Relaxed structures from a DFT study of the gas-phase oxidative addition Ir(acac)(CO)2 + HCl → IrH(acac)Cl(CO)2; acac: acetylacetonate

They can include metastable forms and fragments. Learned potentials proposed many of the starting structures.

A free molecule (7 C, 1 Cl, 8 H, 1 Ir and 4 O atoms, singlet), relaxed in ωB97X-D3(BJ):
21
pbc="F F F"
Ir -0.693 1.818 0.056
C 0.492 -1.277 -2.696
H -0.451 -1.25 -3.264
H 1.237 -0.704 -3.268
H 0.825 -2.317 -2.59
C 0.263 -0.608 -1.365
O -0.018 0.64 -1.47
C 0.373 -1.354 -0.19
H 0.617 -2.41 -0.302
C 0.226 -0.871 1.129
C 0.413 -1.826 2.283
H -0.575 -2.012 2.734
H 0.851 -2.783 1.972
H 1.043 -1.354 3.05
O -0.061 0.317 1.461
C -1.49 2.908 1.363
O -2.003 3.552 2.143
C 0.954 2.752 0.049
O 1.938 3.318 0.02
Cl -2.712 0.649 -0.083
H -1.232 2.812 -1.032
